Relaxed structures from a DFT study of these cases:
- C on Si's site with added H near the interface of SiO2 on the polar faces of 4H-SiC
- C on Si's site near the interface of SiO2 on the polar faces of 4H-SiC

They can include metastable forms and reference structures, such as a clean host or a free molecule. Learned potentials proposed many of the starting structures, and made any amorphous part.

A periodic cell (C92H9O63Si119, charge +1), relaxed in r2SCAN:
283
Lattice="11.0972 0 0 -0.4268 11.089 0 -0.8096 0.6209 25.9901" pbc="T T T"
C 4.052 4.631 0.505
C 4.926 1.629 0.644
C 3.161 7.622 0.626
C 7.95 1.039 0.737
C 0.961 5.299 0.724
C 6.148 6.86 0.702
C 8.265 9.026 0.701
C 10.841 0.11 0.761
C 1.877 2.38 0.756
C 10.001 3.048 0.783
C 7.021 3.886 0.78
C 9.172 6.064 0.812
C 0.172 8.287 0.8
C 5.293 9.812 0.782
C 2.309 10.557 0.754
Si 3.619 2.893 1.228
Si 2.744 5.849 1.163
Si 6.584 2.172 1.349
Si 5.727 5.127 1.292
Si 7.842 7.319 1.349
Si 4.866 8.081 1.329
Si 1.885 8.816 1.335
Si 7.022 10.318 1.266
Si 1.451 0.659 1.372
Si 0.594 3.576 1.376
Si 8.726 4.315 1.386
Si -0.237 6.582 1.429
Si 9.971 9.497 1.371
Si 4.024 11.04 1.357
Si 9.623 1.362 1.491
C 2.737 5.837 3.125
C 6.581 2.148 3.242
C 3.611 2.892 3.165
C 5.716 5.109 3.199
C 7.86 7.317 3.237
C 4.864 8.068 3.219
C 1.891 8.802 3.229
C 7.019 10.308 3.194
C 4.024 11.031 3.242
C 1.459 0.666 3.258
C 9.588 1.383 3.33
C 0.604 3.604 3.259
C 8.721 4.354 3.265
C -0.238 6.568 3.286
C 9.984 9.518 3.257
Si 5.298 3.387 3.846
Si 2.327 4.116 3.812
Si 4.434 6.336 3.819
Si 1.481 7.067 3.841
Si 6.576 8.568 3.836
Si 6.157 0.425 3.862
Si 3.176 1.172 3.856
Si 0.197 1.89 3.914
Si 8.286 2.629 3.888
Si 10.431 4.839 3.886
Si 7.424 5.592 3.855
Si 9.566 7.801 3.885
Si 3.592 9.303 3.859
Si 0.603 10.025 3.869
Si 8.71 10.747 3.895
C 2.327 4.109 5.727
C 4.434 6.338 5.731
C 1.473 7.067 5.741
C 6.567 8.562 5.747
C 6.156 0.415 5.765
C 3.178 1.162 5.772
C 0.186 1.889 5.794
C 8.283 2.629 5.775
C 5.302 3.386 5.761
C 10.427 4.844 5.77
C 7.427 5.597 5.757
C 9.564 7.805 5.776
C 3.589 9.3 5.761
C 0.601 10.03 5.765
C 8.702 10.75 5.784
Si 1.469 0.663 6.399
Si 9.563 1.39 6.384
Si 6.574 2.139 6.383
Si 3.602 2.887 6.388
Si 0.623 3.619 6.374
Si 8.713 4.359 6.373
Si 5.716 5.122 6.375
Si 2.738 5.826 6.362
Si -0.236 6.573 6.365
Si 7.844 7.328 6.37
Si 4.859 8.06 6.365
Si 1.88 8.798 6.368
Si 9.993 9.532 6.392
Si 6.995 10.273 6.403
Si 4.031 11.012 6.402
C -0.239 6.579 8.25
C 1.472 0.665 8.296
C 9.56 1.385 8.264
C 6.57 2.134 8.275
C 3.608 2.879 8.295
C 0.624 3.614 8.258
C 8.714 4.359 8.258
C 5.714 5.141 8.287
C 2.725 5.814 8.254
C 7.835 7.344 8.264
C 4.836 8.053 8.278
C 1.869 8.801 8.253
C 9.995 9.541 8.281
C 6.992 10.271 8.314
C 4.04 10.997 8.328
Si 6.977 3.871 8.85
Si 9.137 6.116 8.829
Si 7.857 0.918 8.919
Si 4.878 1.641 8.949
Si 1.901 2.397 8.924
Si 10.02 3.101 8.852
Si 4.015 4.609 8.918
Si 1.021 5.331 8.9
Si 6.129 6.886 8.924
Si 3.111 7.542 8.86
Si 0.169 8.302 8.892
Si 8.295 9.056 8.912
Si 2.321 10.511 8.914
Si -0.671 11.268 8.91
Si 5.304 9.727 8.955
C 10.028 3.088 10.718
C 6.961 3.894 10.704
C 9.126 6.126 10.684
C 2.952 7.49 10.72
C 7.858 0.928 10.838
C 1.91 2.41 10.835
C 4.03 4.617 10.83
C 0.999 5.315 10.817
C 0.145 8.298 10.788
C 8.313 9.068 10.816
C 2.335 10.503 10.806
C -0.661 11.282 10.81
C 4.892 1.607 10.881
C 6.078 7.033 10.911
C 5.336 9.569 10.95
Si 8.719 4.357 11.12
H 3.938 7.782 11.081
Si 1.486 0.678 11.418
Si 5.745 5.148 11.422
Si 2.701 5.804 11.445
Si -0.277 6.563 11.408
Si 7.923 7.344 11.435
Si 1.831 8.795 11.403
Si 10.021 9.56 11.416
Si 9.588 1.425 11.47
Si 6.596 2.184 11.473
Si 3.607 2.888 11.511
Si 0.585 3.606 11.464
Si 7.073 10.288 11.488
Si 4.03 10.943 11.517
C 5.383 8.201 11.629
C 8.758 4.346 12.843
C 5.028 8.081 13.163
C 1.5 0.686 13.274
C 5.844 5.084 13.272
C 2.807 5.878 13.346
C -0.263 6.54 13.311
C 7.946 7.28 13.312
C 1.901 8.8 13.271
C 10.044 9.569 13.29
C 9.603 1.465 13.449
C 6.634 2.191 13.404
C 0.582 3.634 13.418
C 7.062 10.302 13.357
C 4.044 10.993 13.411
C 3.601 2.93 13.473
Si 7.664 5.443 13.822
Si 4.598 6.319 13.85
Si 8.374 2.89 13.908
Si 10.217 4.799 13.871
Si 1.447 7.085 13.898
Si 9.639 7.826 13.885
Si 3.605 9.226 13.942
Si 0.654 10.056 13.9
Si 6.193 0.446 13.987
Si 3.18 1.159 13.981
Si 0.249 1.885 14.008
Si 5.361 3.428 13.981
Si 6.744 8.552 13.973
Si 8.77 10.797 13.969
Si 2.266 4.211 14.053
C 8.738 4.419 15.171
H 1.279 7.176 15.342
O 4.846 6.259 15.487
O 9.558 7.96 15.512
O 3.46 8.865 15.547
O 0.721 10.217 15.544
O 6.066 0.439 15.593
O 2.982 1.039 15.609
O 5.526 3.692 15.599
O 7.004 8.577 15.605
O 8.759 10.531 15.596
O 0.45 1.666 15.662
O 1.999 4.515 15.659
Si 1.554 0.559 16.241
Si 8.506 9.022 16.167
H 8.716 4.462 16.257
Si 5.213 5.011 16.494
H 10.425 1.775 17.136
Si 2.411 5.181 17.094
O 2.458 6.798 17.067
Si 3.147 8.269 17.059
Si 6.247 0.749 17.159
O 7.462 1.799 17.304
O 3.908 4.658 17.373
O 6.299 5.367 17.629
O 8.766 8.969 17.728
O 1.645 0.449 17.84
O 4.897 1.427 17.755
O 4.596 8.193 17.752
O 6.141 10.405 17.855
O 10.017 1.521 17.974
O 2.176 9.189 17.972
O 1.526 4.627 18.324
Si 8.609 2.163 18.39
O 8.736 3.785 18.501
Si 5.614 9.078 18.634
O 8.974 6.484 18.69
Si 1.512 10.335 18.921
Si 8.411 7.983 18.96
Si 4.577 2.234 19.133
O 6.798 8.07 19.068
O 3.019 2.646 19.243
Si 5.904 5.068 19.222
O 5.528 3.502 19.328
Si 8.72 5.081 19.478
Si 1.904 3.734 19.645
O 0.108 9.962 19.622
H 4.841 5.939 19.711
O 8.144 1.47 19.777
O 4.865 9.59 19.952
O 7.241 5.245 20.117
O 0.55 3.018 20.173
O 2.525 10.685 20.152
O 4.971 1.205 20.307
O 9.079 8.572 20.289
O 9.811 4.866 20.64
Si 4.076 10.793 20.664
Si -0.971 9.688 20.803
O 2.452 4.673 20.876
Si 8.685 1.164 21.268
Si -0.496 3.602 21.284
O 9.283 10.992 21.259
O 9.551 2.467 21.715
O 1.051 6.706 21.753
O -0.209 9.041 22.079
O 7.377 0.92 22.214
Si 1.659 5.259 22.174
O 4.54 10.672 22.211
O 0.426 4.218 22.487
Si 0.194 7.643 22.759
Si 5.636 11.528 23.065
O 9.961 6.804 23.201
O 2.535 5.521 23.51
O 5.224 1.575 23.82
O 8.823 4.463 24.099
O 1.136 7.911 24.056
O 4.105 3.7 24.226
O 9.75 2.032 24.316
O 5.081 5.987 24.318
O 3.931 8.179 24.271
O 6.672 8.246 24.281
O 2.381 10.113 24.332
O 8.706 10.372 24.333
O 6.158 10.657 24.311
O -0.007 11.245 24.331
O 2.623 1.58 24.363
Si 9.582 5.882 24.467
Si 3.677 5.176 24.608
Si 4.077 2.201 24.743
Si 5.316 7.512 24.821
Si 2.436 8.558 24.765
Si 7.311 9.67 24.835
Si 1.494 11.319 24.898
Si 9.625 11.627 24.884
Si 8.785 3.124 25.043
O 7.432 2.142 25.329
O -0.104 5.661 25.285
O 8.541 6.767 25.354
H 0.988 3.012 25.651
H 6.241 4.493 25.675
H -0.658 8.861 25.695
H 4.452 10.442 25.679

A periodic cell (C92H9O63Si119, charge -2, net moment 1 μB), relaxed in r2SCAN:
283
Lattice="11.0972 0 0 -0.4268 11.089 0 -0.8096 0.6209 25.9901" pbc="T T T"
C 4.059 4.638 0.482
C 4.931 1.639 0.627
C 3.17 7.633 0.612
C 10.85 0.112 0.745
C 7.962 1.051 0.722
C 1.89 2.388 0.739
C 0.973 5.301 0.715
C 6.161 6.865 0.679
C 8.277 9.031 0.685
C 2.314 10.568 0.745
C 10.01 3.06 0.761
C 7.03 3.895 0.761
C 9.181 6.069 0.799
C 0.181 8.292 0.786
C 5.303 9.82 0.765
Si 3.628 2.903 1.219
Si 2.76 5.856 1.16
Si 6.59 2.181 1.337
Si 5.732 5.133 1.283
Si 7.853 7.325 1.339
Si 4.88 8.086 1.321
Si 1.892 8.823 1.328
Si 7.035 10.325 1.263
Si 4.034 11.049 1.346
Si 1.452 0.673 1.37
Si 0.604 3.573 1.374
Si 8.735 4.319 1.373
Si -0.226 6.588 1.423
Si 9.981 9.504 1.365
Si 9.643 1.37 1.484
C 3.616 2.899 3.149
C 2.751 5.84 3.107
C 1.469 0.666 3.247
C 6.591 2.151 3.218
C 0.616 3.61 3.248
C 8.736 4.353 3.246
C 5.729 5.111 3.179
C 7.876 7.316 3.218
C 4.877 8.075 3.198
C 1.903 8.803 3.213
C 9.999 9.524 3.245
C 7.035 10.309 3.175
C 4.036 11.04 3.221
C 9.597 1.391 3.317
C -0.224 6.574 3.271
Si 6.175 0.427 3.844
Si 3.182 1.176 3.843
Si 5.309 3.384 3.823
Si 2.334 4.125 3.807
Si 7.438 5.59 3.84
Si 4.446 6.34 3.795
Si 1.496 7.066 3.835
Si 6.591 8.573 3.811
Si 3.605 9.309 3.843
Si 0.207 1.895 3.895
Si 8.294 2.627 3.88
Si 10.447 4.843 3.878
Si 9.583 7.804 3.872
Si 0.621 10.026 3.865
Si 8.722 10.756 3.882
C 6.17 0.411 5.74
C 3.183 1.165 5.746
C 5.311 3.371 5.728
C 2.342 4.114 5.72
C 7.442 5.59 5.731
C 4.452 6.332 5.698
C 1.492 7.066 5.732
C 6.595 8.559 5.708
C 3.605 9.298 5.732
C 0.2 1.89 5.781
C 8.296 2.627 5.762
C 10.441 4.844 5.76
C 9.586 7.802 5.755
C 0.619 10.024 5.76
C 8.727 10.749 5.766
Si 5.727 5.103 6.341
Si 7.866 7.324 6.346
Si 4.886 8.06 6.328
Si 1.482 0.662 6.393
Si 9.578 1.39 6.38
Si 6.586 2.133 6.372
Si 3.613 2.884 6.377
Si 0.639 3.623 6.373
Si 8.725 4.358 6.368
Si 2.762 5.834 6.362
Si -0.217 6.573 6.365
Si 1.908 8.794 6.37
Si 10.011 9.526 6.392
Si 7.018 10.271 6.378
Si 4.035 11.018 6.373
C 8.729 4.361 8.249
C 5.725 5.109 8.222
C -0.214 6.582 8.246
C 7.864 7.335 8.22
C 4.889 8.061 8.199
C 1.482 0.667 8.286
C 9.575 1.391 8.257
C 6.582 2.127 8.26
C 3.617 2.88 8.283
C 0.644 3.628 8.256
C 2.763 5.835 8.257
C 1.91 8.797 8.256
C 10.015 9.533 8.282
C 7.019 10.275 8.268
C 4.036 11.016 8.268
Si 6.987 3.866 8.84
Si 9.154 6.122 8.832
Si 7.869 0.908 8.915
Si 4.886 1.638 8.938
Si 1.911 2.399 8.921
Si 10.037 3.11 8.852
Si 4.038 4.608 8.912
Si 1.06 5.352 8.905
Si 6.156 6.839 8.851
Si 3.205 7.566 8.87
Si 0.212 8.3 8.901
Si 8.296 9.044 8.902
Si 5.309 9.765 8.885
Si 2.338 10.517 8.909
Si -0.662 11.266 8.906
C 10.045 3.106 10.716
C 6.965 3.888 10.698
C 9.124 6.146 10.688
C 6.044 6.95 10.738
C 7.853 0.895 10.831
C 1.91 2.41 10.827
C 4.042 4.597 10.823
C 1.075 5.373 10.818
C 3.364 7.61 10.756
C 0.244 8.293 10.795
C 8.31 9.047 10.802
C 5.273 9.601 10.777
C 2.331 10.523 10.802
C -0.663 11.277 10.797
C 4.89 1.603 10.869
Si 8.72 4.373 11.113
C 4.896 8.046 11.115
Si 1.479 0.674 11.411
Si 6.599 2.168 11.45
Si 5.738 5.163 11.413
Si -0.26 6.574 11.401
Si 7.811 7.339 11.419
Si 1.983 8.789 11.432
Si 10.035 9.54 11.396
Si 9.579 1.418 11.453
Si 3.611 2.883 11.498
Si 0.616 3.636 11.457
Si 2.827 5.885 11.458
Si 6.984 10.213 11.467
Si 4.036 10.915 11.493
H 4.903 8.045 12.194
C 8.736 4.351 12.838
C 1.484 0.677 13.269
C 5.807 5.114 13.316
C -0.28 6.539 13.302
C 7.881 7.292 13.341
C 1.915 8.793 13.321
C 10.024 9.56 13.258
C 9.592 1.458 13.43
C 6.625 2.179 13.376
C 0.576 3.634 13.413
C 2.807 5.877 13.367
C 7.019 10.266 13.377
C 4.025 10.966 13.425
C 3.589 2.92 13.459
Si 7.634 5.453 13.823
Si 8.358 2.883 13.883
Si 10.2 4.8 13.856
Si 1.436 7.072 13.903
Si 9.602 7.821 13.856
Si 0.629 10.036 13.881
Si 8.739 10.781 13.933
Si 6.169 0.427 13.975
Si 3.176 1.142 13.96
Si 0.236 1.878 13.996
Si 5.354 3.412 13.96
Si 2.266 4.21 14.035
C 4.928 8.078 14.002
Si 4.56 6.341 14.067
Si 6.636 8.53 14.143
Si 3.57 9.209 14.199
C 8.729 4.403 15.161
H 1.279 7.11 15.354
O 9.654 7.98 15.493
O 0.623 10.226 15.528
O 6.056 0.474 15.6
O 2.96 1.028 15.598
O 5.524 3.484 15.613
O 8.83 10.566 15.577
O 0.444 1.67 15.668
O 2.018 4.462 15.667
O 4.673 5.933 15.668
O 7.144 8.604 15.742
O 3.07 9.092 15.81
Si 1.538 0.531 16.22
H 8.717 4.436 16.248
Si 8.642 9.058 16.177
Si 5.153 4.716 16.587
H 10.398 1.749 17.063
Si 2.415 5.076 17.119
Si 6.207 0.807 17.153
O 2.471 6.693 17.165
Si 3.007 8.237 17.183
O 7.452 1.823 17.332
O 3.846 4.396 17.497
O 6.257 5.11 17.702
O 4.891 1.552 17.766
O 4.516 8.214 17.769
O 8.927 9.008 17.751
O 1.26 11.441 17.823
O 10.029 1.556 17.939
O 6.038 10.473 17.898
O 2.007 8.981 18.231
O 1.473 4.527 18.328
Si 8.623 2.173 18.387
O 8.745 3.792 18.551
Si 5.571 9.09 18.603
O 8.952 6.509 18.721
Si 8.427 8.034 18.936
O 6.813 8.116 18.954
Si 1.455 10.298 18.984
Si 4.526 2.215 19.203
Si 5.865 5.009 19.304
O 2.95 2.542 19.361
Si 8.7 5.104 19.502
O 5.416 3.488 19.598
Si 1.849 3.678 19.669
H 4.846 5.972 19.712
O 0.025 10.09 19.697
O 8.18 1.456 19.773
O 4.859 9.509 19.987
O 0.485 2.996 20.222
O 7.224 5.241 20.156
O 2.499 10.641 20.202
O 4.975 1.109 20.282
O 9.018 8.616 20.315
O 9.795 4.908 20.668
Si 4.06 10.719 20.678
O 2.405 4.653 20.873
Si 10.064 9.723 20.857
Si 8.646 1.192 21.292
Si -0.544 3.628 21.317
O 9.229 11.013 21.363
O 9.476 2.516 21.741
O 1.043 6.712 21.748
O -0.238 9.043 22.093
O 7.316 0.955 22.198
Si 1.641 5.261 22.175
O 4.526 10.633 22.228
O 0.398 4.236 22.51
Si 0.191 7.648 22.763
Si 5.607 11.521 23.068
O 9.96 6.807 23.195
O 2.534 5.521 23.495
O 5.189 1.565 23.811
O 1.149 7.922 24.04
O 8.843 4.463 24.071
O 4.109 3.707 24.196
O 2.605 1.597 24.35
O 9.756 2.033 24.303
O 5.077 6.001 24.284
O 3.936 8.195 24.254
O 6.671 8.259 24.253
O 2.381 10.127 24.314
O 8.705 10.38 24.31
O 6.165 10.667 24.303
O -0.005 11.242 24.316
Si 9.589 5.881 24.464
Si 3.68 5.181 24.6
Si 4.06 2.214 24.744
Si 5.32 7.52 24.809
Si 2.443 8.575 24.765
Si 7.317 9.676 24.829
Si 1.493 11.328 24.898
Si 9.629 11.628 24.88
Si 8.792 3.131 25.034
O 7.433 2.161 25.303
O -0.093 5.675 25.269
O 8.54 6.766 25.336
H 0.997 3.022 25.635
H 6.256 4.5 25.657
H -0.651 8.866 25.681
H 4.46 10.455 25.664

A periodic cell (C92H9O63Si119, charge -1), relaxed in r2SCAN:
283
Lattice="11.0972 0 0 -0.4268 11.089 0 -0.8096 0.6209 25.9901" pbc="T T T"
C 4.059 4.633 0.488
C 4.929 1.633 0.63
C 3.169 7.624 0.611
C 10.848 0.109 0.748
C 7.959 1.04 0.718
C 1.883 2.381 0.743
C 0.969 5.298 0.711
C 6.157 6.861 0.681
C 8.274 9.024 0.685
C 2.315 10.558 0.741
C 10.011 3.049 0.768
C 7.032 3.887 0.758
C 9.181 6.063 0.798
C 0.18 8.286 0.784
C 5.301 9.815 0.763
Si 3.623 2.897 1.22
Si 2.751 5.851 1.155
Si 6.594 2.173 1.333
Si 5.737 5.127 1.277
Si 7.852 7.318 1.336
Si 4.876 8.084 1.315
Si 1.892 8.816 1.327
Si 7.031 10.32 1.254
Si 4.032 11.041 1.345
Si 1.457 0.66 1.365
Si 0.603 3.577 1.37
Si 8.736 4.314 1.377
Si -0.228 6.582 1.42
Si 9.981 9.496 1.362
Si 9.631 1.363 1.48
C 3.619 2.897 3.144
C 2.748 5.84 3.105
C 1.466 0.667 3.243
C 6.594 2.149 3.217
C 0.617 3.607 3.247
C 8.735 4.353 3.247
C 5.728 5.108 3.174
C 7.876 7.316 3.214
C 4.878 8.07 3.194
C 1.902 8.803 3.211
C 9.998 9.519 3.24
C 7.034 10.312 3.171
C 4.034 11.036 3.22
C 9.601 1.387 3.314
C -0.223 6.569 3.271
Si 6.171 0.428 3.847
Si 3.183 1.177 3.843
Si 5.309 3.384 3.829
Si 2.339 4.122 3.808
Si 7.438 5.592 3.841
Si 4.447 6.337 3.803
Si 1.495 7.07 3.837
Si 6.593 8.57 3.816
Si 3.604 9.306 3.844
Si 0.208 1.894 3.911
Si 8.297 2.631 3.88
Si 10.444 4.842 3.882
Si 9.582 7.803 3.875
Si 0.617 10.025 3.866
Si 8.726 10.749 3.886
C 6.171 0.417 5.737
C 3.183 1.172 5.742
C 5.313 3.377 5.726
C 2.342 4.121 5.717
C 7.442 5.595 5.728
C 4.453 6.338 5.697
C 1.492 7.071 5.73
C 6.594 8.566 5.706
C 3.606 9.305 5.729
C 0.2 1.897 5.784
C 8.297 2.631 5.759
C 10.442 4.849 5.758
C 9.587 7.807 5.753
C 0.62 10.03 5.756
C 8.727 10.755 5.764
Si 5.728 5.109 6.345
Si 7.866 7.329 6.348
Si 4.886 8.066 6.332
Si 1.482 0.667 6.397
Si 9.578 1.395 6.385
Si 6.586 2.137 6.375
Si 3.614 2.89 6.38
Si 0.64 3.628 6.378
Si 8.726 4.362 6.37
Si 2.764 5.84 6.366
Si -0.217 6.578 6.369
Si 1.908 8.799 6.372
Si 10.012 9.531 6.395
Si 7.018 10.276 6.382
Si 4.036 11.024 6.375
C 8.728 4.364 8.244
C 5.725 5.112 8.22
C -0.214 6.584 8.243
C 7.864 7.338 8.216
C 4.889 8.064 8.197
C 1.482 0.67 8.283
C 9.575 1.394 8.255
C 6.583 2.13 8.257
C 3.617 2.883 8.278
C 0.645 3.632 8.254
C 2.762 5.838 8.255
C 1.91 8.8 8.252
C 10.015 9.535 8.278
C 7.018 10.279 8.266
C 4.036 11.018 8.264
Si 6.987 3.869 8.842
Si 9.154 6.125 8.833
Si 7.869 0.911 8.919
Si 4.885 1.641 8.94
Si 1.912 2.403 8.924
Si 10.036 3.113 8.854
Si 4.038 4.61 8.914
Si 1.06 5.355 8.91
Si 6.156 6.842 8.853
Si 3.204 7.57 8.873
Si 0.212 8.303 8.903
Si 8.296 9.046 8.905
Si 5.309 9.768 8.888
Si 2.338 10.52 8.912
Si -0.661 11.268 8.908
C 10.045 3.108 10.714
C 6.965 3.89 10.695
C 9.124 6.148 10.685
C 6.043 6.952 10.736
C 7.852 0.897 10.829
C 1.91 2.412 10.825
C 4.042 4.598 10.821
C 1.075 5.375 10.817
C 3.364 7.612 10.755
C 0.244 8.295 10.792
C 8.309 9.049 10.8
C 5.273 9.604 10.776
C 2.331 10.525 10.799
C -0.664 11.279 10.794
C 4.889 1.605 10.866
Si 8.72 4.374 11.114
C 4.896 8.049 11.112
Si 1.479 0.676 11.413
Si 5.738 5.165 11.415
Si -0.26 6.576 11.403
Si 7.811 7.34 11.422
Si 1.983 8.792 11.435
Si 10.035 9.542 11.398
Si 9.579 1.421 11.456
Si 6.599 2.169 11.452
Si 3.61 2.885 11.501
Si 0.616 3.639 11.46
Si 2.827 5.887 11.461
Si 6.984 10.215 11.469
Si 4.036 10.917 11.496
H 4.903 8.047 12.193
C 8.737 4.354 12.837
C 1.484 0.68 13.267
C 5.807 5.116 13.313
C -0.28 6.542 13.3
C 7.881 7.294 13.338
C 1.915 8.795 13.319
C 10.024 9.563 13.256
C 9.592 1.46 13.428
C 6.625 2.182 13.373
C 0.576 3.636 13.411
C 2.807 5.879 13.366
C 7.019 10.269 13.374
C 4.025 10.969 13.423
C 3.59 2.922 13.456
Si 7.634 5.455 13.823
Si 8.358 2.886 13.882
Si 10.2 4.803 13.856
Si 1.437 7.075 13.903
Si 9.602 7.824 13.856
Si 0.629 10.039 13.881
Si 8.739 10.783 13.934
Si 6.168 0.429 13.976
Si 3.176 1.145 13.961
Si 0.237 1.88 13.997
Si 5.354 3.414 13.96
Si 2.266 4.213 14.037
C 4.929 8.08 13.994
Si 4.561 6.343 14.068
Si 6.635 8.532 14.143
Si 3.571 9.21 14.2
C 8.729 4.406 15.159
H 1.279 7.113 15.354
O 9.654 7.983 15.491
O 0.624 10.229 15.526
O 6.056 0.476 15.599
O 2.96 1.03 15.596
O 5.525 3.487 15.61
O 8.83 10.568 15.575
O 0.445 1.672 15.666
O 2.016 4.464 15.665
O 4.678 5.935 15.667
O 7.145 8.606 15.74
O 3.071 9.092 15.807
Si 1.539 0.534 16.221
H 8.716 4.439 16.246
Si 8.642 9.061 16.178
Si 5.154 4.718 16.588
H 10.399 1.747 17.066
Si 2.415 5.077 17.119
Si 6.209 0.807 17.154
O 2.471 6.693 17.161
Si 3.007 8.238 17.183
O 7.456 1.823 17.329
O 3.845 4.396 17.494
O 6.258 5.11 17.701
O 4.895 1.552 17.768
O 4.514 8.217 17.771
O 8.928 9.01 17.751
O 1.26 11.444 17.822
O 10.031 1.554 17.943
O 6.041 10.473 17.896
O 2.003 8.982 18.228
O 1.474 4.527 18.33
Si 8.625 2.174 18.385
O 8.749 3.793 18.549
Si 5.573 9.09 18.602
O 8.957 6.51 18.72
Si 8.428 8.033 18.934
O 6.814 8.114 18.952
Si 1.456 10.299 18.982
Si 4.53 2.217 19.204
Si 5.867 5.012 19.304
O 2.952 2.541 19.363
Si 8.701 5.105 19.498
O 5.416 3.491 19.601
Si 1.851 3.675 19.667
H 4.848 5.976 19.712
O 0.027 10.093 19.701
O 8.18 1.46 19.774
O 4.868 9.511 19.991
O 0.488 2.994 20.226
O 7.227 5.242 20.156
O 2.502 10.64 20.2
O 4.977 1.112 20.287
O 9.018 8.617 20.315
O 9.795 4.907 20.669
Si 4.062 10.719 20.673
O 2.405 4.65 20.877
Si 10.062 9.725 20.853
Si 8.649 1.193 21.288
Si -0.544 3.627 21.314
O 9.229 11.013 21.37
O 9.477 2.515 21.749
O 1.044 6.714 21.751
O -0.244 9.044 22.097
O 7.321 0.955 22.204
Si 1.637 5.258 22.171
O 4.521 10.635 22.23
O 0.392 4.238 22.514
Si 0.185 7.648 22.756
Si 5.609 11.517 23.06
O 9.957 6.803 23.195
O 2.528 5.521 23.499
O 5.2 1.56 23.823
O 1.136 7.918 24.047
O 8.829 4.46 24.086
O 4.103 3.701 24.207
O 9.767 2.032 24.309
O 5.079 5.99 24.295
O 3.932 8.18 24.255
O 6.673 8.249 24.261
O 2.385 10.117 24.32
O 8.708 10.373 24.322
O 6.164 10.66 24.301
O -0.004 11.234 24.319
O 2.608 1.588 24.356
Si 9.586 5.876 24.459
Si 3.676 5.178 24.594
Si 4.063 2.206 24.74
Si 5.319 7.513 24.805
Si 2.439 8.562 24.756
Si 7.314 9.671 24.824
Si 1.495 11.318 24.891
Si 9.631 11.624 24.875
Si 8.796 3.122 25.033
O 7.441 2.143 25.308
O -0.098 5.662 25.271
O 8.541 6.761 25.339
H 0.99 3.014 25.638
H 6.256 4.495 25.654
H -0.651 8.86 25.679
H 4.46 10.448 25.661
